Relaxed structures from a DFT study of these cases:
- a 2-atom Ni cluster on TiN(111), with a full layer of O in the places of the next N
- a single Ni adatom on TiN(111), with a full layer of O in the places of the next N
- a 3-atom Ni cluster on TiN(111), with a full layer of O in the places of the next N
- a 4-atom Ni cluster on TiN(111), with a full layer of O in the places of the next N
- a 5-atom Ni cluster on TiN(111), with a full layer of O in the places of the next N
- a 6-atom Ni cluster on TiN(111), with a full layer of O in the places of the next N

They can include metastable forms and reference structures, such as a clean host or a free molecule. Learned potentials proposed many of the starting structures, and made any amorphous part.

A slab (N36Ni5O24Ti48, net moment 3.9 μB), relaxed in RPBE with the first 48 atoms held:
113
Lattice="10.3475 0 0 -5.1737 8.9612 0 0 0 27.7" pbc="T T F"
O 1.725 0 2
O 6.898 0 2
O -0.862 1.494 2
O 4.311 1.494 2
O 1.725 2.987 2
O 6.898 2.987 2
O -0.862 4.481 2
O 4.311 4.481 2
O -3.449 5.974 2
O 1.725 5.974 2
O -0.862 7.468 2
O 4.311 7.468 2
Ti 3.449 0 2.95
Ti 8.623 0 2.95
Ti 0.862 1.494 2.95
Ti 6.036 1.494 2.95
Ti -1.725 2.987 2.95
Ti 3.449 2.987 2.95
Ti 0.862 4.481 2.95
Ti 6.036 4.481 2.95
Ti -1.725 5.974 2.95
Ti 3.449 5.974 2.95
Ti -4.312 7.468 2.95
Ti 0.862 7.468 2.95
N 0 0 4.17
N 5.174 0 4.17
N 2.587 1.494 4.17
N 7.761 1.494 4.17
N 0 2.987 4.17
N 5.174 2.987 4.17
N -2.587 4.481 4.17
N 2.587 4.481 4.17
N 0 5.974 4.17
N 5.174 5.974 4.17
N -2.587 7.468 4.17
N 2.587 7.468 4.17
Ti 1.725 0 5.389
Ti 6.898 0 5.389
Ti -0.862 1.494 5.389
Ti 4.311 1.494 5.389
Ti 1.725 2.987 5.389
Ti 6.898 2.987 5.389
Ti -0.862 4.481 5.389
Ti 4.311 4.481 5.389
Ti -3.449 5.974 5.389
Ti 1.725 5.974 5.389
Ti -0.862 7.468 5.389
Ti 4.311 7.468 5.389
N 0.858 1.491 6.641
N 6.031 1.496 6.641
N 3.445 2.988 6.642
N 8.619 2.99 6.642
N 0.863 4.482 6.642
N 6.04 4.485 6.645
N -1.719 5.974 6.644
N 3.454 5.974 6.641
N -4.308 7.463 6.645
N 0.863 7.467 6.642
N -1.729 8.958 6.642
N 3.445 8.96 6.642
Ti 5.169 0.002 7.877
Ti 2.579 1.492 7.866
Ti 7.753 1.495 7.866
Ti -0.005 2.986 7.877
Ti 5.17 2.999 7.873
Ti -2.583 4.492 7.895
Ti 2.586 4.493 7.885
Ti 0.009 5.974 7.888
Ti 5.172 5.974 7.891
Ti -2.583 7.456 7.895
Ti 2.586 7.455 7.884
Ti 5.17 8.949 7.872
N 1.726 0.001 9.139
N 6.895 0.012 9.12
N -0.857 1.507 9.126
N 4.317 1.481 9.126
N 1.722 2.975 9.121
N 6.899 2.987 9.139
N -0.871 4.482 9.141
N 4.319 4.479 9.134
N 1.723 5.975 9.134
N -0.871 7.467 9.141
N 4.318 7.47 9.134
N 6.896 5.974 9.152
Ti 8.646 0.033 10.329
Ti 3.472 2.955 10.329
Ti 0.846 4.47 10.319
Ti 3.451 5.974 10.31
Ti 0.846 7.48 10.32
Ti 0.868 1.49 10.411
Ti 6.041 1.499 10.411
Ti -1.722 3 10.412
Ti 6.044 4.479 10.381
Ti -1.739 5.975 10.395
Ti -4.303 7.472 10.382
Ti -1.722 8.95 10.41
O 5.175 0.012 11.369
O 10.34 0.009 11.367
O 2.582 1.488 11.363
O 7.756 1.499 11.363
O 0.001 2.976 11.369
O 5.167 2.978 11.367
O 2.586 4.405 11.391
O -2.583 4.474 11.386
O -2.583 7.475 11.386
O 2.586 7.544 11.391
O 0.017 5.975 11.507
O 5.169 5.974 11.524
Ni 2.578 4.558 13.279
Ni 0.792 5.975 13.303
Ni 4.361 5.974 13.302
Ni 2.578 7.392 13.279
Ni 2.584 5.975 15.094

A slab (N36Ni6O24Ti48, net moment 7 μB), relaxed in r2SCAN+rVV10 with the first 48 atoms held:
114
Lattice="10.3475 0 0 -5.1737 8.9612 0 0 0 27.7" pbc="T T F"
O 1.725 0 2
O 6.898 0 2
O -0.862 1.494 2
O 4.311 1.494 2
O 1.725 2.987 2
O 6.898 2.987 2
O -0.862 4.481 2
O 4.311 4.481 2
O -3.449 5.974 2
O 1.725 5.974 2
O -0.862 7.468 2
O 4.311 7.468 2
Ti 3.449 0 2.95
Ti 8.623 0 2.95
Ti 0.862 1.494 2.95
Ti 6.036 1.494 2.95
Ti -1.725 2.987 2.95
Ti 3.449 2.987 2.95
Ti 0.862 4.481 2.95
Ti 6.036 4.481 2.95
Ti -1.725 5.974 2.95
Ti 3.449 5.974 2.95
Ti -4.312 7.468 2.95
Ti 0.862 7.468 2.95
N 0 0 4.17
N 5.174 0 4.17
N 2.587 1.494 4.17
N 7.761 1.494 4.17
N 0 2.987 4.17
N 5.174 2.987 4.17
N -2.587 4.481 4.17
N 2.587 4.481 4.17
N 0 5.974 4.17
N 5.174 5.974 4.17
N -2.587 7.468 4.17
N 2.587 7.468 4.17
Ti 1.725 0 5.389
Ti 6.898 0 5.389
Ti -0.862 1.494 5.389
Ti 4.311 1.494 5.389
Ti 1.725 2.987 5.389
Ti 6.898 2.987 5.389
Ti -0.862 4.481 5.389
Ti 4.311 4.481 5.389
Ti -3.449 5.974 5.389
Ti 1.725 5.974 5.389
Ti -0.862 7.468 5.389
Ti 4.311 7.468 5.389
N 3.451 0.002 6.609
N 0.859 1.493 6.61
N 6.038 1.492 6.612
N -1.725 2.988 6.612
N 3.448 2.988 6.61
N 0.859 4.483 6.612
N 6.037 4.48 6.612
N -1.725 5.976 6.613
N 3.446 5.973 6.614
N -4.312 7.467 6.612
N 0.863 7.468 6.613
N 3.451 8.957 6.612
Ti 0.004 -0.001 7.834
Ti 5.17 -0.001 7.831
Ti 2.581 1.491 7.835
Ti 7.766 1.488 7.832
Ti 0.003 2.988 7.832
Ti 5.172 2.986 7.826
Ti -2.584 4.482 7.833
Ti 2.579 4.476 7.828
Ti -0.001 5.978 7.845
Ti 5.17 5.973 7.829
Ti -2.586 7.476 7.828
Ti 2.585 7.467 7.844
N 4.325 1.494 9.047
N 9.473 1.493 9.061
N 1.725 2.999 9.056
N 6.896 2.996 9.061
N -0.866 4.476 9.064
N 4.319 4.492 9.062
N 1.73 5.976 9.07
N 6.898 5.967 9.063
N -0.856 7.458 9.066
N 4.304 7.47 9.062
N -3.454 8.949 9.05
N 1.719 8.96 9.069
Ti 0.861 1.497 10.198
Ti 3.475 2.986 10.222
Ti 6.02 7.447 10.245
Ti -1.723 8.96 10.198
Ti 8.598 0 10.289
Ti 6.058 1.511 10.274
Ti 8.599 2.99 10.282
Ti 0.848 4.506 10.257
Ti 6.034 4.477 10.334
Ti -1.708 5.956 10.284
Ti 3.457 5.995 10.291
Ti 0.874 7.453 10.298
O 2.602 1.501 11.24
O 5.18 0.024 11.349
O 7.767 1.494 11.26
O -0.02 2.985 11.325
O 5.172 2.99 11.251
O 2.604 4.473 11.343
O 7.755 4.483 11.255
O -0.006 5.979 11.267
O 5.176 5.968 11.261
O -2.601 7.448 11.323
O 2.589 7.468 11.264
O 5.165 8.952 11.338
Ni 4.513 0.243 13.101
Ni 0.548 0.316 13.105
Ni 0.482 2.688 13.129
Ni 2.475 3.777 13.092
Ni -2.597 8.026 13.126
Ni 2.562 1.473 13.168

A slab (N36Ni6O24Ti48, net moment 6.8 μB), relaxed in r2SCAN+rVV10 with the first 48 atoms held:
114
Lattice="10.3475 0 0 -5.1737 8.9612 0 0 0 27.7" pbc="T T F"
O 1.725 0 2
O 6.898 0 2
O -0.862 1.494 2
O 4.311 1.494 2
O 1.725 2.987 2
O 6.898 2.987 2
O -0.862 4.481 2
O 4.311 4.481 2
O -3.449 5.974 2
O 1.725 5.974 2
O -0.862 7.468 2
O 4.311 7.468 2
Ti 3.449 0 2.95
Ti 8.623 0 2.95
Ti 0.862 1.494 2.95
Ti 6.036 1.494 2.95
Ti -1.725 2.987 2.95
Ti 3.449 2.987 2.95
Ti 0.862 4.481 2.95
Ti 6.036 4.481 2.95
Ti -1.725 5.974 2.95
Ti 3.449 5.974 2.95
Ti -4.312 7.468 2.95
Ti 0.862 7.468 2.95
N 0 0 4.17
N 5.174 0 4.17
N 2.587 1.494 4.17
N 7.761 1.494 4.17
N 0 2.987 4.17
N 5.174 2.987 4.17
N -2.587 4.481 4.17
N 2.587 4.481 4.17
N 0 5.974 4.17
N 5.174 5.974 4.17
N -2.587 7.468 4.17
N 2.587 7.468 4.17
Ti 1.725 0 5.389
Ti 6.898 0 5.389
Ti -0.862 1.494 5.389
Ti 4.311 1.494 5.389
Ti 1.725 2.987 5.389
Ti 6.898 2.987 5.389
Ti -0.862 4.481 5.389
Ti 4.311 4.481 5.389
Ti -3.449 5.974 5.389
Ti 1.725 5.974 5.389
Ti -0.862 7.468 5.389
Ti 4.311 7.468 5.389
N 0.858 1.491 6.612
N 6.031 1.494 6.612
N 3.447 2.99 6.613
N 8.617 2.985 6.612
N 0.864 4.481 6.613
N 6.033 4.483 6.613
N -1.722 5.972 6.608
N 3.453 5.977 6.615
N -4.31 7.468 6.612
N 0.868 7.466 6.611
N -1.725 8.96 6.61
N 3.447 8.96 6.614
Ti 2.584 1.494 7.82
Ti 7.751 1.488 7.835
Ti -0.006 2.991 7.819
Ti 5.173 2.989 7.836
Ti 2.59 4.492 7.835
Ti 7.754 4.485 7.831
Ti 0 5.981 7.834
Ti 5.175 5.979 7.845
Ti -2.582 7.458 7.835
Ti 2.588 7.464 7.844
Ti 0.002 8.95 7.827
Ti 5.166 8.953 7.843
N -0.858 4.467 9.05
N -0.862 7.475 9.046
N 1.714 0.014 9.051
N 6.902 0.005 9.068
N -0.855 1.486 9.064
N 4.314 1.51 9.055
N 1.73 2.978 9.064
N 6.904 2.987 9.058
N 4.307 4.477 9.072
N 1.729 5.967 9.065
N 6.889 5.973 9.061
N 4.3 7.467 9.076
Ti 3.437 0.03 10.217
Ti -1.72 5.971 10.194
Ti -4.318 7.488 10.238
Ti 0.857 7.465 10.21
Ti 8.633 0.007 10.298
Ti 0.861 1.492 10.332
Ti 6.05 1.521 10.279
Ti 8.633 2.948 10.27
Ti 3.452 3.002 10.332
Ti 0.878 4.455 10.269
Ti 6.032 4.463 10.252
Ti 3.449 5.968 10.275
O 0.005 0.002 11.263
O 5.145 0.042 11.31
O 2.588 1.497 11.251
O 7.75 1.489 11.26
O -0.002 2.987 11.252
O 5.169 2.986 11.261
O -2.56 4.446 11.312
O 2.58 4.477 11.263
O -0.012 5.924 11.291
O -2.574 7.51 11.281
O 5.192 5.984 11.37
O 2.578 7.457 11.38
Ni -2.406 4.957 13.11
Ni 5.979 6.105 13.085
Ni -0.241 6.233 13.149
Ni -2.351 7.234 13.143
Ni 1.775 7.358 13.086
Ni -0.183 8.51 13.114

A slab (N36Ni6O24Ti48, net moment 5.8 μB), relaxed in r2SCAN+rVV10 with the first 48 atoms held:
114
Lattice="10.3475 0 0 -5.1737 8.9612 0 0 0 27.7" pbc="T T F"
O 1.725 0 2
O 6.898 0 2
O -0.862 1.494 2
O 4.311 1.494 2
O 1.725 2.987 2
O 6.898 2.987 2
O -0.862 4.481 2
O 4.311 4.481 2
O -3.449 5.974 2
O 1.725 5.974 2
O -0.862 7.468 2
O 4.311 7.468 2
Ti 3.449 0 2.95
Ti 8.623 0 2.95
Ti 0.862 1.494 2.95
Ti 6.036 1.494 2.95
Ti -1.725 2.987 2.95
Ti 3.449 2.987 2.95
Ti 0.862 4.481 2.95
Ti 6.036 4.481 2.95
Ti -1.725 5.974 2.95
Ti 3.449 5.974 2.95
Ti -4.312 7.468 2.95
Ti 0.862 7.468 2.95
N 0 0 4.17
N 5.174 0 4.17
N 2.587 1.494 4.17
N 7.761 1.494 4.17
N 0 2.987 4.17
N 5.174 2.987 4.17
N -2.587 4.481 4.17
N 2.587 4.481 4.17
N 0 5.974 4.17
N 5.174 5.974 4.17
N -2.587 7.468 4.17
N 2.587 7.468 4.17
Ti 1.725 0 5.389
Ti 6.898 0 5.389
Ti -0.862 1.494 5.389
Ti 4.311 1.494 5.389
Ti 1.725 2.987 5.389
Ti 6.898 2.987 5.389
Ti -0.862 4.481 5.389
Ti 4.311 4.481 5.389
Ti -3.449 5.974 5.389
Ti 1.725 5.974 5.389
Ti -0.862 7.468 5.389
Ti 4.311 7.468 5.389
N 3.452 0.001 6.609
N 0.861 1.496 6.609
N 6.041 1.49 6.611
N 3.449 2.986 6.61
N 8.621 2.988 6.612
N 0.857 4.483 6.611
N 6.037 4.478 6.61
N -1.728 5.976 6.611
N 3.446 5.974 6.61
N -4.311 7.469 6.611
N 0.864 7.466 6.612
N 3.453 8.959 6.611
Ti 0.009 0.007 7.832
Ti 2.581 1.484 7.832
Ti 7.769 1.489 7.835
Ti -0.003 2.987 7.826
Ti 5.176 2.978 7.817
Ti -2.585 4.482 7.834
Ti 2.578 4.478 7.817
Ti -0.008 5.979 7.835
Ti 5.171 5.97 7.818
Ti -2.585 7.479 7.832
Ti 2.587 7.47 7.834
Ti 0.001 8.958 7.826
N 6.888 0 9.067
N 4.32 1.496 9.054
N 9.478 1.495 9.066
N 1.723 2.996 9.054
N 6.897 2.994 9.064
N -0.857 4.471 9.067
N 4.319 4.495 9.055
N 1.731 5.976 9.064
N 6.9 5.963 9.058
N -0.857 7.463 9.066
N 4.301 7.464 9.058
N -3.452 8.957 9.056
Ti 0.857 1.493 10.213
Ti 6.022 7.443 10.225
Ti -1.722 8.957 10.213
Ti 8.597 0.002 10.281
Ti 6.056 1.509 10.281
Ti 3.471 3.025 10.251
Ti 8.611 2.987 10.288
Ti 0.865 4.506 10.281
Ti 6.043 4.479 10.326
Ti -1.71 5.953 10.281
Ti 3.444 5.98 10.326
Ti 0.868 7.458 10.288
O 2.619 1.549 11.23
O 5.168 2.988 11.243
O 2.59 4.476 11.243
O 5.17 5.967 11.246
O 7.768 1.49 11.256
O 7.754 4.482 11.254
O -0.007 5.979 11.256
O -2.604 7.424 11.304
O 2.591 7.463 11.254
O 5.144 8.924 11.304
O 5.186 0.012 11.354
O 0.004 3.004 11.354
Ni 4.463 0.091 13.109
Ni 0.424 0.182 13.148
Ni 2.482 1.312 13.089
Ni 0.434 2.417 13.109
Ni -2.641 7.926 13.147
Ni 1.868 0.248 14.934

A slab (N36Ni6O24Ti48, net moment 5.8 μB), relaxed in r2SCAN+rVV10 with the first 48 atoms held:
114
Lattice="10.3475 0 0 -5.1737 8.9612 0 0 0 27.7" pbc="T T F"
O 1.725 0 2
O 6.898 0 2
O -0.862 1.494 2
O 4.311 1.494 2
O 1.725 2.987 2
O 6.898 2.987 2
O -0.862 4.481 2
O 4.311 4.481 2
O -3.449 5.974 2
O 1.725 5.974 2
O -0.862 7.468 2
O 4.311 7.468 2
Ti 3.449 0 2.95
Ti 8.623 0 2.95
Ti 0.862 1.494 2.95
Ti 6.036 1.494 2.95
Ti -1.725 2.987 2.95
Ti 3.449 2.987 2.95
Ti 0.862 4.481 2.95
Ti 6.036 4.481 2.95
Ti -1.725 5.974 2.95
Ti 3.449 5.974 2.95
Ti -4.312 7.468 2.95
Ti 0.862 7.468 2.95
N 0 0 4.17
N 5.174 0 4.17
N 2.587 1.494 4.17
N 7.761 1.494 4.17
N 0 2.987 4.17
N 5.174 2.987 4.17
N -2.587 4.481 4.17
N 2.587 4.481 4.17
N 0 5.974 4.17
N 5.174 5.974 4.17
N -2.587 7.468 4.17
N 2.587 7.468 4.17
Ti 1.725 0 5.389
Ti 6.898 0 5.389
Ti -0.862 1.494 5.389
Ti 4.311 1.494 5.389
Ti 1.725 2.987 5.389
Ti 6.898 2.987 5.389
Ti -0.862 4.481 5.389
Ti 4.311 4.481 5.389
Ti -3.449 5.974 5.389
Ti 1.725 5.974 5.389
Ti -0.862 7.468 5.389
Ti 4.311 7.468 5.389
N 8.618 0.003 6.611
N 0.861 1.492 6.61
N 6.035 1.495 6.61
N -1.721 2.989 6.611
N 3.451 2.987 6.61
N 0.867 4.479 6.611
N 6.038 4.485 6.609
N -1.721 5.971 6.611
N 3.449 5.978 6.611
N 0.862 7.466 6.61
N 6.031 7.47 6.611
N -1.726 8.959 6.609
Ti 10.335 0.004 7.828
Ti 2.585 1.492 7.822
Ti 7.758 1.504 7.824
Ti 0.006 2.99 7.837
Ti 5.179 2.997 7.834
Ti 2.597 4.484 7.824
Ti 7.759 4.476 7.834
Ti 0.009 5.965 7.829
Ti 5.17 5.971 7.834
Ti -2.592 7.459 7.814
Ti 2.586 7.474 7.837
Ti -0.001 8.96 7.823
N 4.303 1.48 9.046
N 1.729 0.008 9.062
N -0.86 1.49 9.07
N 1.711 2.987 9.062
N 6.906 2.984 9.059
N -0.862 4.487 9.062
N 4.304 4.486 9.059
N -3.444 5.983 9.058
N 1.721 5.975 9.07
N -0.858 7.475 9.062
N 4.316 7.471 9.062
N 1.731 8.95 9.061
Ti 6.035 1.467 10.217
Ti -1.706 2.991 10.248
Ti 3.427 2.973 10.216
Ti 6.039 4.486 10.212
Ti 3.443 5.991 10.249
Ti 3.452 0.004 10.325
Ti 0.855 1.5 10.33
Ti 0.841 4.482 10.29
Ti -1.709 5.998 10.271
Ti -4.299 7.493 10.27
Ti 0.871 7.465 10.327
Ti 3.46 8.942 10.291
O 2.584 1.487 11.245
O 5.147 2.941 11.229
O -2.585 7.471 11.245
O -0.005 8.956 11.245
O 0.002 0.007 11.253
O 7.751 1.484 11.347
O 0.006 2.984 11.259
O -2.56 4.513 11.308
O 2.584 4.468 11.347
O 0.004 5.979 11.253
O 5.188 6.014 11.308
O 2.582 7.472 11.259
Ni 7.323 2.052 13.109
Ni 5.269 3.152 13.089
Ni 7.327 4.29 13.147
Ni 3.289 4.381 13.109
Ni 5.225 5.503 13.147
Ni 5.885 4.22 14.934

A slab (N36Ni6O24Ti48, net moment 6.2 μB), relaxed in RPBE with the first 48 atoms held:
114
Lattice="10.3475 0 0 -5.1737 8.9612 0 0 0 27.7" pbc="T T F"
O 1.725 0 2
O 6.898 0 2
O -0.862 1.494 2
O 4.311 1.494 2
O 1.725 2.987 2
O 6.898 2.987 2
O -0.862 4.481 2
O 4.311 4.481 2
O -3.449 5.974 2
O 1.725 5.974 2
O -0.862 7.468 2
O 4.311 7.468 2
Ti 3.449 0 2.95
Ti 8.623 0 2.95
Ti 0.862 1.494 2.95
Ti 6.036 1.494 2.95
Ti -1.725 2.987 2.95
Ti 3.449 2.987 2.95
Ti 0.862 4.481 2.95
Ti 6.036 4.481 2.95
Ti -1.725 5.974 2.95
Ti 3.449 5.974 2.95
Ti -4.312 7.468 2.95
Ti 0.862 7.468 2.95
N 0 0 4.17
N 5.174 0 4.17
N 2.587 1.494 4.17
N 7.761 1.494 4.17
N 0 2.987 4.17
N 5.174 2.987 4.17
N -2.587 4.481 4.17
N 2.587 4.481 4.17
N 0 5.974 4.17
N 5.174 5.974 4.17
N -2.587 7.468 4.17
N 2.587 7.468 4.17
Ti 1.725 0 5.389
Ti 6.898 0 5.389
Ti -0.862 1.494 5.389
Ti 4.311 1.494 5.389
Ti 1.725 2.987 5.389
Ti 6.898 2.987 5.389
Ti -0.862 4.481 5.389
Ti 4.311 4.481 5.389
Ti -3.449 5.974 5.389
Ti 1.725 5.974 5.389
Ti -0.862 7.468 5.389
Ti 4.311 7.468 5.389
N 3.45 0.002 6.641
N 0.861 1.493 6.643
N 6.037 1.492 6.644
N -1.724 2.988 6.644
N 3.446 2.987 6.642
N 0.859 4.482 6.644
N 6.037 4.48 6.643
N -1.725 5.977 6.645
N 3.446 5.973 6.646
N -4.311 7.469 6.644
N 0.863 7.469 6.644
N 3.452 8.958 6.644
Ti 0.004 0 7.889
Ti 2.581 1.492 7.891
Ti 7.765 1.488 7.883
Ti 0.004 2.987 7.884
Ti 5.17 2.986 7.877
Ti -2.584 4.484 7.881
Ti 2.579 4.476 7.879
Ti -0.001 5.979 7.894
Ti 5.171 5.975 7.881
Ti -2.587 7.478 7.882
Ti 2.584 7.47 7.893
Ti -0.003 8.96 7.881
N 4.324 1.494 9.122
N 9.475 1.494 9.134
N 1.722 2.998 9.132
N 6.897 2.995 9.132
N -0.866 4.478 9.135
N 4.319 4.491 9.132
N 1.728 5.976 9.14
N 6.898 5.967 9.134
N -0.857 7.46 9.138
N 4.304 7.467 9.135
N -3.454 8.952 9.128
N 1.721 8.959 9.139
Ti 0.861 1.496 10.305
Ti 3.47 2.99 10.32
Ti 6.027 7.451 10.343
Ti -1.723 8.956 10.3
Ti 6.052 1.504 10.366
Ti 8.606 2.986 10.376
Ti 0.851 4.497 10.356
Ti 6.034 4.477 10.423
Ti -1.711 5.961 10.377
Ti 3.456 5.992 10.379
Ti 0.873 7.456 10.387
Ti 3.427 8.96 10.379
O 2.606 1.507 11.368
O 7.764 1.496 11.376
O 5.176 2.994 11.367
O 7.754 4.482 11.373
O -0.006 5.978 11.379
O 5.175 5.965 11.377
O 2.587 7.466 11.383
O 5.187 0.019 11.484
O -0.02 2.99 11.459
O 2.6 4.477 11.476
O -2.599 7.447 11.456
O 5.157 8.948 11.47
Ni 4.543 0.183 13.286
Ni 0.49 0.285 13.279
Ni 2.559 1.468 13.342
Ni 0.464 2.7 13.32
Ni 2.451 3.833 13.281
Ni -2.61 7.998 13.318

A slab (N36Ni6O24Ti48, net moment 5.4 μB), relaxed in RPBE with the first 48 atoms held:
114
Lattice="10.3475 0 0 -5.1737 8.9612 0 0 0 27.7" pbc="T T F"
O 1.725 0 2
O 6.898 0 2
O -0.862 1.494 2
O 4.311 1.494 2
O 1.725 2.987 2
O 6.898 2.987 2
O -0.862 4.481 2
O 4.311 4.481 2
O -3.449 5.974 2
O 1.725 5.974 2
O -0.862 7.468 2
O 4.311 7.468 2
Ti 3.449 0 2.95
Ti 8.623 0 2.95
Ti 0.862 1.494 2.95
Ti 6.036 1.494 2.95
Ti -1.725 2.987 2.95
Ti 3.449 2.987 2.95
Ti 0.862 4.481 2.95
Ti 6.036 4.481 2.95
Ti -1.725 5.974 2.95
Ti 3.449 5.974 2.95
Ti -4.312 7.468 2.95
Ti 0.862 7.468 2.95
N 0 0 4.17
N 5.174 0 4.17
N 2.587 1.494 4.17
N 7.761 1.494 4.17
N 0 2.987 4.17
N 5.174 2.987 4.17
N -2.587 4.481 4.17
N 2.587 4.481 4.17
N 0 5.974 4.17
N 5.174 5.974 4.17
N -2.587 7.468 4.17
N 2.587 7.468 4.17
Ti 1.725 0 5.389
Ti 6.898 0 5.389
Ti -0.862 1.494 5.389
Ti 4.311 1.494 5.389
Ti 1.725 2.987 5.389
Ti 6.898 2.987 5.389
Ti -0.862 4.481 5.389
Ti 4.311 4.481 5.389
Ti -3.449 5.974 5.389
Ti 1.725 5.974 5.389
Ti -0.862 7.468 5.389
Ti 4.311 7.468 5.389
N 3.451 0.001 6.642
N 0.862 1.496 6.642
N 6.04 1.49 6.643
N -1.726 2.988 6.644
N 3.448 2.985 6.642
N 0.857 4.483 6.643
N 6.037 4.478 6.643
N -1.728 5.977 6.643
N 3.446 5.974 6.643
N -4.31 7.47 6.644
N 0.863 7.467 6.644
N 3.454 8.96 6.643
Ti 0.009 0.007 7.886
Ti 2.582 1.485 7.889
Ti 7.768 1.488 7.889
Ti -0.001 2.986 7.88
Ti 5.173 2.978 7.871
Ti -2.583 4.485 7.886
Ti 2.579 4.476 7.871
Ti -0.009 5.978 7.889
Ti 5.173 5.972 7.873
Ti -2.585 7.479 7.886
Ti 2.588 7.473 7.886
Ti 0 8.96 7.88
N 6.89 -0.001 9.138
N 4.32 1.497 9.129
N 9.479 1.495 9.138
N 1.723 2.996 9.129
N 6.897 2.993 9.135
N -0.859 4.474 9.138
N 4.319 4.493 9.128
N 1.73 5.976 9.135
N 6.899 5.965 9.133
N -0.858 7.463 9.138
N 4.303 7.463 9.133
N -3.452 8.957 9.132
Ti 0.856 1.494 10.305
Ti 3.466 3.017 10.34
Ti 6.025 7.449 10.325
Ti -1.721 8.956 10.306
Ti 8.6 0.002 10.371
Ti 6.053 1.503 10.374
Ti 8.614 2.986 10.379
Ti 0.862 4.5 10.374
Ti 6.041 4.476 10.42
Ti -1.711 5.955 10.371
Ti 3.442 5.976 10.42
Ti 0.866 7.459 10.379
O 2.615 1.542 11.378
O 7.763 1.491 11.376
O 5.172 2.992 11.365
O 2.592 4.482 11.365
O 7.753 4.481 11.376
O -0.003 5.975 11.377
O 5.169 5.966 11.369
O -2.597 7.426 11.443
O 2.59 7.462 11.376
O 5.142 8.932 11.443
O 5.186 0.01 11.493
O 0.003 3.003 11.493
Ni 4.506 0.076 13.289
Ni 0.379 0.166 13.338
Ni 2.468 1.288 13.275
Ni 0.4 2.447 13.289
Ni -2.633 7.879 13.338
Ni 1.831 0.185 15.172
